Relaxed structures: Fd-3m Ca2Nb2O7(110) on Fm-3m CaF2(110)

1 cell of Ca2Nb2O7(110) on 4 of CaF2(110), with [1-10] along [1-10]; the film is strained by +4.2% and +4.2% in the plane and −2.1% along its normal. The learned potential PET-MAD placed the film on the substrate, for up to three pairs of terminations. DFT then relaxed up to 6 Å on each side of the interface, with the rest of the substrate held and the rest of the film rigid, and the same atoms of each slab alone.

The interface (60 Ca, 80 F, 20 Nb and 70 O atoms), relaxed in r2SCAN+rVV10:
230
Lattice="7.6747 0 0 0 10.8537 0 0 0 51.2" pbc="T T F"
F 0.003 1.426 6.695
F 3.84 1.426 6.695
F 0.003 4 6.703
F 3.841 4 6.703
F 0.003 6.853 6.695
F 3.84 6.853 6.695
F 0.003 9.427 6.703
F 3.841 9.427 6.703
Ca 1.921 2.713 6.883
Ca 5.759 2.713 6.883
Ca 1.921 8.14 6.883
Ca 5.759 8.14 6.883
Ca 0.001 0 8.554
Ca 3.839 0 8.554
Ca 0.001 5.427 8.554
Ca 3.839 5.427 8.554
F 1.921 1.349 8.657
F 5.758 1.349 8.657
F 1.921 4.078 8.659
F 5.758 4.078 8.659
F 1.921 6.775 8.657
F 5.758 6.775 8.657
F 1.921 9.505 8.659
F 5.758 9.505 8.659
F 0.001 1.355 10.541
F 3.839 1.355 10.541
F 0.001 4.071 10.542
F 3.839 4.071 10.542
F 0.001 6.782 10.541
F 3.839 6.782 10.541
F 0.001 9.498 10.542
F 3.839 9.498 10.542
Ca 1.919 2.713 10.577
Ca 5.757 2.713 10.577
Ca 1.919 8.14 10.577
Ca 5.757 8.14 10.577
Ca 0 0 12.471
Ca 3.837 0 12.471
F 1.919 1.357 12.471
F 5.756 1.357 12.471
F 1.919 4.07 12.471
F 5.756 4.07 12.471
Ca 0 5.427 12.471
Ca 3.837 5.427 12.471
F 1.919 6.784 12.471
F 5.756 6.784 12.471
F 1.919 9.497 12.471
F 5.756 9.497 12.471
F 0 1.357 14.389
F 3.837 1.357 14.389
Ca 1.919 2.713 14.389
Ca 5.756 2.713 14.389
F 0 4.07 14.389
F 3.837 4.07 14.389
F 0 6.784 14.389
F 3.837 6.784 14.389
Ca 1.919 8.14 14.389
Ca 5.756 8.14 14.389
F 0 9.497 14.389
F 3.837 9.497 14.389
Ca 0 0 16.308
Ca 3.837 0 16.308
F 1.919 1.357 16.308
F 5.756 1.357 16.308
F 1.919 4.07 16.308
F 5.756 4.07 16.308
Ca 0 5.427 16.308
Ca 3.837 5.427 16.308
F 1.919 6.784 16.308
F 5.756 6.784 16.308
F 1.919 9.497 16.308
F 5.756 9.497 16.308
F 0 1.357 18.227
F 3.837 1.357 18.227
Ca 1.919 2.713 18.227
Ca 5.756 2.713 18.227
F 0 4.07 18.227
F 3.837 4.07 18.227
F 0 6.784 18.227
F 3.837 6.784 18.227
Ca 1.919 8.14 18.227
Ca 5.756 8.14 18.227
F 0 9.497 18.227
F 3.837 9.497 18.227
F 1.917 1.335 20.111
F 1.919 4.088 20.111
F 5.758 4.07 20.116
Ca 3.85 5.459 20.121
Ca 7.663 5.46 20.122
Ca 3.843 10.82 20.148
Ca 7.667 10.82 20.148
F 5.755 1.348 20.178
F 1.919 6.797 20.15
F 5.757 6.799 20.151
F 1.917 9.492 20.172
F 5.755 9.489 20.155
Ca 1.918 2.721 21.922
F 3.884 4.06 21.991
F 7.633 4.058 21.995
F 0.002 6.799 22.038
F 3.839 6.801 22.036
F 0.04 1.348 22.097
F 3.792 1.349 22.098
Ca 5.756 2.712 22.07
F 3.859 9.502 22.087
F 7.647 9.499 22.084
Ca 5.755 8.141 22.183
Ca 1.918 8.157 22.168
F 1.93 4.055 23.705
Ca 0.011 5.404 23.865
Ca 3.84 5.409 23.86
F 1.923 6.685 23.95
F 1.912 9.728 23.938
Ca 3.854 0.017 23.974
Ca 7.64 0.012 23.97
F 5.749 1.393 24.032
F 5.761 4.03 24.024
F 5.762 6.659 23.966
F 1.911 1.628 24.096
F 5.747 9.601 24.056
Nb 1.938 2.917 25.715
O 0.411 3.935 25.721
O 3.433 3.969 25.731
Ca 5.811 2.716 25.992
O 0.262 1.057 26.113
O 3.525 1.087 26.117
O 1.913 2.875 27.624
O 5.75 7.078 27.625
O 5.753 0.746 27.699
O 5.759 4.008 27.741
Ca 3.898 5.425 27.74
Nb 0.165 0.222 27.797
Nb 3.873 0.295 27.799
Ca 7.609 5.442 27.769
O 1.934 10.372 27.802
O 1.923 6.409 27.871
O 4.328 9.404 28.612
O 7.163 9.423 28.607
Nb 5.758 8.124 29.098
O 0.338 1.405 29.207
O 3.514 1.427 29.195
Ca 2.005 8.198 29.191
Ca 5.807 2.668 29.517
Nb 1.89 2.914 29.523
O 0.48 4.127 29.814
O 3.322 4.153 29.81
O 4.272 6.812 29.83
O 7.232 6.808 29.816
O 5.779 8.765 31.13
O 1.905 9.548 31.12
O 1.948 2.022 31.207
O 5.733 4.748 31.201
Nb 4.019 5.498 31.159
Nb 0.137 5.686 31.218
O 5.74 1.294 31.282
O 1.919 6.196 31.263
Ca 7.598 10.788 31.301
Ca 3.778 0.069 31.352
O 0.463 4.139 32.603
O 3.363 4.158 32.592
O 4.297 6.847 32.6
O 7.189 6.84 32.588
Nb 1.913 2.967 32.947
Ca 5.794 2.8 32.977
Nb 5.633 8.132 32.998
Ca 1.888 8.217 32.987
O 0.469 1.431 33.407
O 3.373 1.419 33.395
O 4.329 9.555 33.439
O 7.219 9.572 33.403
Nb 0.071 0.04 34.639
Nb 3.878 0.196 34.734
O 5.749 0.775 34.795
O 1.968 3.473 34.82
O 5.755 4.176 34.785
Ca 3.822 5.486 34.77
Ca 7.633 5.555 34.776
O 1.915 6.826 34.784
O 5.791 7.465 34.823
O 1.914 10.221 34.783
O 0.46 1.42 36.203
O 3.352 1.413 36.191
O 4.3 9.566 36.206
O 7.2 9.585 36.195
Nb 5.751 8.393 36.55
Nb 1.796 2.706 36.601
Ca 5.725 2.79 36.59
Ca 1.957 8.227 36.58
O 0.491 4.128 37.042
O 3.381 4.145 37.006
O 7.21 6.846 36.998
O 4.306 6.858 37.01
Nb 3.909 5.467 38.242
Nb 0.041 5.623 38.337
Ca 3.796 0.128 38.379
Ca 7.66 0.059 38.373
O 5.753 1.399 38.387
O 1.953 2.038 38.426
O 5.751 4.794 38.386
O 1.912 6.202 38.399
O 5.805 8.9 38.423
O 1.917 9.603 38.388
O 0.468 4.121 39.813
O 3.383 4.121 39.803
O 4.291 6.787 39.776
O 7.209 6.776 39.784
Ca 5.814 2.815 40.111
Nb 1.92 2.983 40.128
Ca 2.038 8.152 40.267
Nb 5.684 8.037 40.435
O 0.37 1.447 40.462
O 3.443 1.432 40.516
O 7.07 9.45 40.848
O 4.264 9.388 40.863
O 1.968 6.47 41.739
O 1.873 10.205 41.664
Nb 0.182 0.122 41.758
Nb 3.858 0.203 41.832
Ca 3.931 5.47 41.837
Ca 7.646 5.552 41.848
O 1.958 3.29 42.029
O 5.862 4.027 42.018
O 5.771 7.129 42.004
O 5.683 0.723 42.056
O 3.194 0.821 43.448
O 0.379 1.015 43.383
Ca 6.087 2.61 43.635
Nb 2.004 2.55 43.795
O 3.513 3.314 44.395
O 0.554 3.39 44.491

The strained slab of Fd-3m Ca2Nb2O7(110) alone (20 Ca, 20 Nb and 70 O atoms), relaxed in r2SCAN+rVV10:
110
Lattice="7.6747 0 0 0 10.8537 0 0 0 33.6" pbc="T T F"
O 0.649 3.427 7.041
O 3.569 3.676 7.541
Nb 2.079 2.697 7.858
Ca 6.153 2.65 7.984
O 3.259 0.986 8.127
O 0.396 1.114 8.258
O 5.716 0.712 9.564
O 1.794 3.323 9.626
O 5.941 3.976 9.632
Ca 3.918 5.362 9.552
O 5.766 7.073 9.625
Nb 3.856 0.241 9.739
Nb 0.192 0.185 9.831
Ca 0.057 5.494 9.787
O 2.026 6.439 9.86
O 1.91 10.268 9.882
O 4.308 9.386 10.635
O 7.121 9.425 10.702
O 3.457 1.465 11.051
Nb 5.739 8.107 11.105
O 0.387 1.442 11.176
Ca 2.03 8.189 11.226
Ca 5.711 2.733 11.506
Nb 1.891 2.945 11.527
O 3.397 4.131 11.791
O 7.239 6.778 11.807
O 0.51 4.149 11.877
O 4.277 6.825 11.853
O 5.783 8.76 13.147
O 1.893 9.556 13.143
O 5.711 1.31 13.233
O 1.994 2.038 13.205
O 5.755 4.739 13.205
Nb 3.67 5.614 13.154
Nb 7.45 5.562 13.231
O 1.916 6.184 13.248
Ca 7.534 10.728 13.28
Ca 3.735 0.091 13.352
O 0.457 4.138 14.609
O 3.357 4.157 14.598
O 4.292 6.846 14.606
O 7.183 6.839 14.594
Ca 5.789 2.799 14.982
Nb 1.907 2.965 14.952
Nb 5.628 8.131 15.003
Ca 1.882 8.216 14.992
O 0.463 1.43 15.412
O 3.367 1.418 15.401
O 4.323 9.554 15.445
O 7.213 9.571 15.409
Nb 0.066 0.039 16.645
Nb 3.873 0.195 16.739
O 5.744 0.774 16.801
O 1.962 3.472 16.826
O 5.749 4.175 16.791
Ca 3.817 5.485 16.776
Ca 7.628 5.554 16.781
O 1.91 6.825 16.79
O 5.785 7.463 16.829
O 1.908 10.22 16.788
O 0.454 1.419 18.209
O 3.346 1.412 18.197
O 4.295 9.565 18.212
O 7.194 9.584 18.201
Nb 1.79 2.704 18.606
Ca 5.72 2.789 18.595
Ca 1.951 8.226 18.586
Nb 5.745 8.392 18.555
O 0.485 4.127 19.048
O 3.376 4.144 19.012
O 7.205 6.845 19.004
O 4.301 6.857 19.015
Nb 3.903 5.466 20.248
Nb 0.035 5.622 20.343
Ca 3.79 0.127 20.384
Ca 7.654 0.058 20.379
O 5.747 1.398 20.392
O 1.948 2.037 20.432
O 5.745 4.793 20.391
O 1.906 6.201 20.404
O 5.8 8.899 20.429
O 1.912 9.602 20.394
O 0.463 4.12 21.819
O 3.377 4.12 21.808
O 4.285 6.786 21.782
O 7.204 6.775 21.79
Ca 5.808 2.814 22.116
Nb 1.914 2.982 22.134
Ca 2.032 8.151 22.273
Nb 5.678 8.036 22.441
O 0.364 1.446 22.467
O 3.437 1.431 22.521
O 4.258 9.387 22.869
O 7.064 9.449 22.854
O 1.963 6.469 23.745
O 1.867 10.204 23.67
Nb 0.176 0.121 23.764
Nb 3.852 0.202 23.837
Ca 3.925 5.469 23.843
Ca 7.64 5.551 23.854
O 1.952 3.289 24.035
O 5.856 4.026 24.024
O 5.766 7.128 24.009
O 5.678 0.722 24.062
O 0.373 1.014 25.389
O 3.188 0.82 25.454
Ca 6.082 2.609 25.641
Nb 1.998 2.549 25.801
O 3.507 3.312 26.401
O 0.549 3.389 26.497
